Relaxed surfaces of PdHf11O24 (P1)

Miller indices refer to the conventional cell with roughly a = 7.3 Å, b = 7.4 Å, c = 9.4 Å, alpha = 84.7°, beta = 93.3°, gamma = 125.0°. A slab's termination, or an adsorbate's site, needn't be the most stable one. Unless it was free, the lattice is the bulk crystal's, which may come from another functional.

A (001) slab (22 Hf, 48 O and 2 Pd atoms), relaxed in r2SCAN with the first 37 atoms held:
72
Lattice="6.7847 0 0 3.3018 6.5191 0 0 0 32.966" pbc="T T F"
O 3.095 1.249 11.714
Hf 5.014 6.187 11.928
O 6.954 5.255 11.973
Hf 6.815 3.189 12.16
O 7.298 1.189 12.57
O 4.825 4.177 12.627
O 1.987 3.494 13.021
O 4.908 0.618 13.596
O 5.355 6.355 14.112
O 6.582 3.028 14.283
Hf 6.847 0.804 14.553
O 3.163 5.311 14.816
Hf 5.089 4.393 14.876
O 3.755 2.834 15.043
Hf 8.612 3.759 15.008
Hf 3.582 0.814 15.208
O 7.116 5.142 15.624
O 1.587 1.744 15.752
O 5.495 1.008 16.101
O 4.927 4.69 16.865
O 2.089 3.975 17.242
O 3.35 0.589 17.381
Hf 6.854 4.881 17.719
O 6.684 2.866 17.931
Hf 1.844 1.962 17.959
O 0.488 0.4 18.139
Hf 5.36 1.311 18.122
Hf 3.607 4.921 18.442
O 3.903 2.731 18.755
O 8.368 5.8 18.937
O 5.553 5.112 19.29
O 1.727 2.254 19.954
O 5.669 1.443 20.338
O 3.378 4.752 20.571
Hf 3.662 2.489 20.858
Pd 8.452 6.005 20.964
O 3.465 0.445 21.079
O 4.661 5.56 7.457
O 8.463 4.717 7.91
O 3.145 1.411 8.021
Hf 6.402 5.67 8.341
O 6.847 1.204 8.534
O 6.286 3.587 8.454
Hf 1.509 2.782 8.605
Hf 4.957 2.078 8.916
Hf 3.288 5.683 8.895
O 3.539 3.554 9.424
O 4.724 0.058 9.594
O 5.217 5.872 9.924
O 8.122 3.008 10.556
O 5.305 2.251 10.954
O 3.025 5.557 11.185
Hf 3.283 3.324 11.508
Pd 4.794 0.26 11.598
O 7.318 4.443 21.325
Hf 5.368 5.411 21.315
Hf 7.19 2.357 21.53
O 0.879 0.394 21.95
O 5.192 3.357 22.032
O 2.38 2.749 22.42
O 8.592 6.297 22.933
O 5.703 5.527 23.418
O 6.959 2.191 23.619
Hf 0.426 0.018 24.062
Hf 5.526 3.599 24.142
Hf 2.186 2.937 24.383
O 4.168 2.092 24.494
O 3.62 4.488 24.493
Hf 7.332 6.518 24.52
O 2.025 0.967 25.035
O 7.333 4.303 25.011
O 5.764 0.143 25.411

A (001) slab (22 Hf, 48 O and 2 Pd atoms), relaxed in r2SCAN with the first 40 atoms held:
72
Lattice="6.7847 0 0 3.3018 6.5191 0 0 0 33.1559" pbc="T T F"
O 6.314 3.67 11.835
Hf 1.475 2.766 11.863
O 6.903 1.203 12.043
Hf 4.991 2.115 12.026
Hf 3.237 5.724 12.347
O 3.534 3.534 12.659
O 4.696 0.085 12.841
O 5.183 5.915 13.194
O 8.143 3.058 13.858
O 5.299 2.247 14.242
O 3.008 5.555 14.475
Hf 3.293 3.293 14.762
Pd 4.781 0.29 14.868
O 3.095 1.249 14.983
O 6.954 5.255 15.242
Hf 5.014 6.187 15.197
Hf 6.815 3.189 15.429
O 7.298 1.189 15.839
O 4.825 4.177 15.896
O 1.987 3.494 16.291
O 4.908 0.618 16.865
O 5.355 6.355 17.381
O 6.582 3.028 17.552
Hf 6.847 0.804 17.823
Hf 5.089 4.393 18.145
O 3.163 5.311 18.085
O 3.755 2.834 18.312
Hf 8.612 3.759 18.278
Hf 3.582 0.814 18.478
O 7.116 5.142 18.893
O 1.587 1.744 19.021
O 5.495 1.008 19.37
O 4.927 4.69 20.135
O 2.089 3.975 20.511
O 3.35 0.589 20.65
Hf 6.854 4.881 20.988
Hf 1.844 1.962 21.228
O 6.684 2.866 21.201
O 0.488 0.4 21.408
Hf 5.36 1.311 21.391
O 4.631 1.503 7.571
O 1.618 0.663 8.029
O 6.388 3.865 8.129
Hf 6.384 1.639 8.465
O 9.535 6.057 8.58
O 3.331 3.669 8.665
Hf 4.741 5.246 8.745
Hf 3.247 1.615 8.98
Hf 8.197 4.547 9.025
O 6.735 5.983 9.534
O 8.027 2.581 9.707
O 5.168 1.808 10.034
O 4.533 5.456 10.716
O 8.497 4.805 11.1
O 2.997 1.395 11.294
Hf 6.467 5.719 11.624
Hf 3.63 4.891 21.72
O 3.901 2.722 22.031
O 8.369 5.768 22.187
O 5.575 5.168 22.58
O 1.699 2.279 23.207
O 5.731 1.374 23.549
O 3.383 4.722 23.807
Pd 8.503 5.973 24.14
Hf 3.64 2.499 24.276
O 3.544 0.42 24.504
Hf 5.37 5.358 24.576
O 7.36 4.488 24.716
Hf 7.301 2.305 24.814
O 5.271 3.369 25.198
O 0.842 0.318 25.283
O 2.306 2.592 25.674

A (-221) slab (44 Hf, 96 O and 4 Pd atoms), relaxed in r2SCAN with the first 63 atoms held:
144
Lattice="6.7847 0 0 2.7439 19.3637 0 0 0 26.9547" pbc="T T F"
O 6.213 5.695 11.066
O 4.93 9.094 11.15
O 2.611 12.172 11.073
O 5.752 18.539 11.138
O 1.719 2.592 11.231
O 8.099 15.524 11.174
Hf 1.458 4.807 11.588
Hf 4.621 11.272 11.584
Hf 7.758 17.68 11.566
O 5.183 0.323 11.811
Hf 3.237 1.191 11.841
O 1.618 6.796 11.836
Hf 6.445 7.707 11.759
O 4.755 13.303 11.804
Hf 2.843 14.216 11.842
Hf 6.485 1.901 11.987
O 4.558 2.775 12.018
Hf 2.923 8.326 12.03
O 7.773 9.26 12.031
Hf 6.108 14.852 11.998
O 4.169 15.825 12.062
Hf 4.719 4.774 12.236
Hf 7.89 11.264 12.255
Pd 4.042 17.841 12.251
O 1.213 0.49 12.567
O 4.455 7.005 12.597
O 7.633 13.454 12.604
O 6.746 3.861 12.77
O 3.164 10.299 12.797
O 6.559 16.673 12.874
O 2.793 4.6 13.139
O 5.945 11.061 13.137
O 9.141 17.486 13.149
O 6.584 7.364 13.806
O 3.016 13.863 13.838
O 3.42 0.977 13.851
O 6.282 1.663 14.226
O 5.843 14.55 14.218
O 4.985 5.016 14.327
O 2.639 8.03 14.291
O 4.56 17.95 14.303
O 8.134 11.447 14.384
Hf 1.508 0.763 14.737
Hf 4.645 7.171 14.719
Hf 7.873 13.662 14.741
Hf 6.076 16.562 14.912
O 1.642 2.795 14.957
Hf 6.514 3.707 14.995
O 4.814 9.178 14.964
Hf 2.868 10.046 14.994
O 8.033 15.652 14.989
Hf 6.115 10.756 15.14
Hf 2.995 4.343 15.151
O 1.056 5.317 15.215
O 4.188 11.63 15.171
Hf 2.554 17.181 15.183
O 7.403 18.115 15.184
Hf 4.777 0.755 15.408
Pd 7.713 7.332 15.404
Hf 4.35 13.629 15.389
O 7.629 9.345 15.72
O 4.086 15.86 15.75
O 4.519 2.946 15.757
O 3.228 8.976 7.467
O 6.39 15.416 7.527
O 6.823 2.567 7.558
O 1.496 6.612 7.94
O 3.037 3.362 8.017
O 2.582 16.254 7.955
O 5.088 0.206 8.053
O 6.163 9.663 8.086
O 4.66 13.046 8.081
Hf 5.069 2.41 8.429
Hf 1.439 8.775 8.402
Hf 4.654 15.282 8.433
O 5.154 4.556 8.478
O 8.308 10.867 8.518
O 4.737 17.374 8.51
O 1.385 0.384 8.607
O 7.733 13.245 8.577
Hf 3.178 5.332 8.685
O 4.614 6.959 8.666
Hf 6.315 11.64 8.69
Hf 2.74 18.177 8.655
Hf 6.535 6.002 8.947
Hf 7.788 15.283 8.93
Hf 1.433 2.424 8.965
Pd 4.418 8.945 9.02
Hf 2.857 12.399 8.963
Hf 6.06 18.861 8.989
O 1.212 4.584 9.492
O 4.315 10.951 9.469
O 7.546 17.468 9.478
O 3.479 1.425 9.7
O 3.042 14.346 9.655
O 6.941 7.814 9.768
O 6.28 2.245 10.007
O 2.717 8.561 9.97
O 5.878 15.115 9.996
O 3.41 5.076 10.646
O 2.927 17.929 10.627
O 6.553 11.54 10.66
O 6.367 12.735 15.931
O 3.44 6.178 16.024
O 2.785 19.172 15.967
O 2.799 0.455 16.306
O 6.031 6.926 16.316
O 2.411 13.361 16.3
O 6.689 3.389 16.989
O 3.057 9.906 16.997
O 6.149 16.353 16.997
O 2.739 4.072 17.345
O 5.951 10.573 17.316
O 9.111 16.928 17.328
O 1.466 7.491 17.419
O 4.598 13.906 17.44
O 5.009 0.989 17.495
Hf 4.771 3.148 18.048
Hf 2.922 6.057 17.975
Hf 6.085 12.551 18.023
Hf 9.217 18.902 18.02
Hf 7.972 9.632 18.073
Hf 4.304 16.021 18.051
O 7.453 14.125 18.243
Hf 2.988 0.258 18.278
Hf 6.28 6.72 18.318
Hf 2.647 13.213 18.298
O 1 1.086 18.37
O 4.84 5.188 18.443
O 4.261 7.58 18.376
Pd 7.408 16.142 18.428
Hf 4.329 9.642 18.539
O 7.965 11.699 18.507
O 4.326 18.064 18.502
Hf 1.126 3.16 18.554
O 7.358 18.211 18.782
O 1.1 5.408 18.914
O 4.327 11.835 18.927
O 3.172 2.16 19.018
O 6.425 8.64 19.031
O 2.947 14.984 19.144
O 2.587 9.475 19.449
O 5.788 15.757 19.404
O 6.165 3.002 19.451

A (201) slab (44 Hf, 96 O and 4 Pd atoms), relaxed in r2SCAN with the first 60 atoms held:
144
Lattice="7.3912 0 0 1.4311 19.6955 0 0 0 25.8634" pbc="T T F"
O 0.895 8.555 10.823
O 3.811 15.059 10.795
O 5.342 1.952 10.86
O 7.577 4.639 11.014
O 6.081 17.766 11.052
Pd 1.2 0.304 11.327
Hf 7.47 6.74 11.326
O 3.121 11.183 11.297
Hf 4.55 0.171 11.392
Hf 1.215 10.467 11.423
Hf 2.994 13.248 11.359
Hf 4.142 16.973 11.443
Hf 5.651 3.847 11.459
Hf 4.059 6.909 11.581
Hf 6.988 13.512 11.593
Hf 2.227 3.987 11.673
Hf 5.112 10.634 11.661
Hf 8.152 17.231 11.689
O 2.138 6.149 12.049
O 5.08 12.739 12.05
O 8.111 19.342 12.079
O 1.43 2.121 12.199
O 4.371 8.797 12.23
O 7.326 15.404 12.205
O 4.113 18.977 12.446
O 5.719 5.868 12.466
O 1.202 12.427 12.459
O 6.87 10.117 12.646
O 2.437 16.601 12.644
O 3.928 3.489 12.672
O 6.391 3.073 13.215
O 1.957 9.656 13.224
O 4.89 16.205 13.191
O 4.607 0.704 13.424
O 7.567 7.351 13.384
O 3.105 13.835 13.43
O 1.497 4.286 13.64
O 4.459 10.874 13.706
O 7.403 17.478 13.669
O 3.766 6.993 13.898
O 6.694 13.561 13.86
O 0.807 0.41 14.142
Hf 0.679 2.475 14.204
Hf 3.667 9.094 14.238
Pd 7.708 9.227 14.173
Hf 6.587 15.662 14.171
Hf 1.828 6.201 14.288
Hf 4.768 12.769 14.305
Hf 7.723 19.39 14.268
Hf 4.674 2.739 14.438
Hf 3.176 15.832 14.426
Hf 5.838 6.458 14.534
Hf 1.344 12.91 14.519
Hf 4.229 19.556 14.506
O 2.766 1.966 14.896
O 5.797 8.569 14.924
O 1.255 15.072 14.895
O 7.938 11.043 15.045
O 5.012 4.631 15.05
O 3.488 17.719 15.076
O 5.161 11.491 7.538
O 2.159 4.831 7.587
O 8.039 17.974 7.594
O 0.323 2.466 7.827
O 3.326 9.079 7.758
O 4.799 6.149 7.903
O 7.736 12.693 7.861
O 6.237 15.623 7.861
O 3.278 19.272 7.894
O 3.995 2.355 8.111
O 2.49 15.465 8.098
O 6.975 8.959 8.156
Hf 2.022 1.42 8.537
Hf 3.858 4.463 8.527
Pd 3.549 10.999 8.499
Hf 6.82 11.031 8.543
Hf 2.349 17.55 8.488
Hf 4.99 7.988 8.6
Hf 7.931 14.5 8.599
Hf 0.612 4.453 8.784
Hf 6.507 17.535 8.795
Hf 5.949 1.757 8.873
Hf 1.587 8.373 8.891
Hf 4.488 14.815 8.87
O 5.947 3.84 9.185
O 0.72 6.479 9.245
O 1.602 10.437 9.242
O 4.45 16.949 9.202
O 3.667 12.925 9.251
O 6.574 19.597 9.268
O 4.969 10.063 9.578
O 2.101 3.422 9.679
O 8.027 16.564 9.709
O 0.343 1.149 9.811
O 3.284 7.607 9.811
O 6.21 14.14 9.82
O 2.836 0.754 10.359
O 5.767 7.344 10.373
O 1.303 13.831 10.358
O 2.46 18.119 10.514
O 3.973 4.91 10.563
O 6.896 11.451 10.556
O 6.307 1.678 15.274
O 1.783 8.225 15.298
O 4.865 14.81 15.294
O 7.521 5.807 15.447
O 3.058 12.392 15.469
O 6 19.041 15.484
O 2.626 5.506 15.988
O 5.552 12.118 16.034
O 8.533 18.646 16.026
O 0.807 3.08 16.179
O 3.737 9.65 16.189
O 6.73 16.341 16.158
O 5.167 6.692 16.614
O 8.104 13.184 16.551
O 2.236 0.096 16.66
O 4.4 2.725 16.713
O 2.865 15.817 16.66
Hf 4.357 4.825 17.014
Hf 7.231 11.318 17.009
Pd 6.96 18.22 17.037
Hf 2.341 2.113 17.113
Hf 8.215 15.24 17.063
Hf 2.935 17.9 17.078
Hf 5.247 8.711 17.204
O 7.293 9.259 17.191
Hf 6.51 2.123 17.315
Hf 0.922 5.166 17.261
Hf 3.794 11.772 17.289
Hf 1.966 8.729 17.359
Hf 4.956 15.239 17.369
O 6.339 4.23 17.74
O 1.908 10.84 17.737
O 5.677 0.321 17.815
O 4.72 17.237 17.832
O 2.605 4.08 18.006
O 1.151 6.935 17.964
O 5.419 10.717 18.04
O 3.957 13.598 17.989
O 8.521 17.191 18.009
O 6.675 14.782 18.215
O 0.787 1.766 18.314
O 3.675 8.313 18.335

A (-111) slab (22 Hf, 48 O and 2 Pd atoms), relaxed in r2SCAN with the first 31 atoms held:
72
Lattice="6.7847 0 0 3.1134 10.9714 0 0 0 26.762" pbc="T T F"
O 1.618 4.721 11.226
O 4.93 7.119 11.229
O 6.746 1.641 11.277
Hf 6.445 5.615 11.414
O 6.533 9.54 11.484
O 2.793 2.243 11.842
Hf 2.923 6.13 11.851
O 4.455 4.702 12.014
O 9.396 10.088 12.04
O 7.773 7.024 12.121
Hf 4.621 9.08 12.271
Hf 7.89 8.88 12.911
O 4.985 2.299 13.1
O 4.755 10.963 13.065
O 3.164 7.8 13.153
O 6.584 4.698 13.276
Hf 6.514 0.854 13.364
Hf 2.995 1.419 13.696
O 5.945 8.432 13.697
O 2.639 5.197 13.932
O 7.633 10.877 13.875
O 1.056 2.332 14.037
Hf 4.645 4.251 14.095
Pd 7.713 4.209 14.797
O 4.814 6.103 14.906
O 8.134 8.443 15.002
O 3.445 2.911 15.058
Hf 2.868 6.926 15.185
O 9.801 10.914 15.175
Hf 6.115 7.564 15.528
O 6.027 3.611 15.555
O 4.873 3.894 7.206
O 8.169 5.866 7.349
O 3.205 8.116 7.725
Hf 3.196 4.56 7.967
Hf 6.497 4.808 8.169
O 1.298 3.505 8.327
O 4.602 5.948 8.401
Hf 8.163 7.638 8.506
O 6.138 8.595 8.514
Pd 4.387 7.676 9.223
O 8.3 9.647 9.215
O 1.604 0.806 9.461
O 6.948 6.275 9.534
O 3.433 3.5 9.639
Hf 6.307 10.296 9.651
O 2.692 6.959 9.945
O 4.596 0.913 10.012
O 6.198 3.866 10.091
Hf 9.647 10.918 10.079
O 4.302 9.442 10.202
Hf 1.478 2.859 10.301
Hf 4.712 2.668 11.018
O 2.716 0.522 15.674
O 7.632 6.033 15.692
O 4.168 8.359 15.781
Hf 7.904 10.35 16.112
Hf 4.274 10.225 16.582
O 1.479 3.719 16.751
O 6.283 9.258 16.764
Hf 2.925 2.163 16.855
O 3.058 6.036 16.962
O 4.82 1.219 17.094
Hf 6.321 2.634 17.354
O 9.305 9.808 17.413
O 1.123 1.295 17.594
O 6.019 6.482 17.724
O 4.235 3.509 17.761
Hf 7.872 5.456 17.876
Hf 4.327 5.374 18.31
O 6.565 4.101 18.675
O 2.568 5.471 19.276
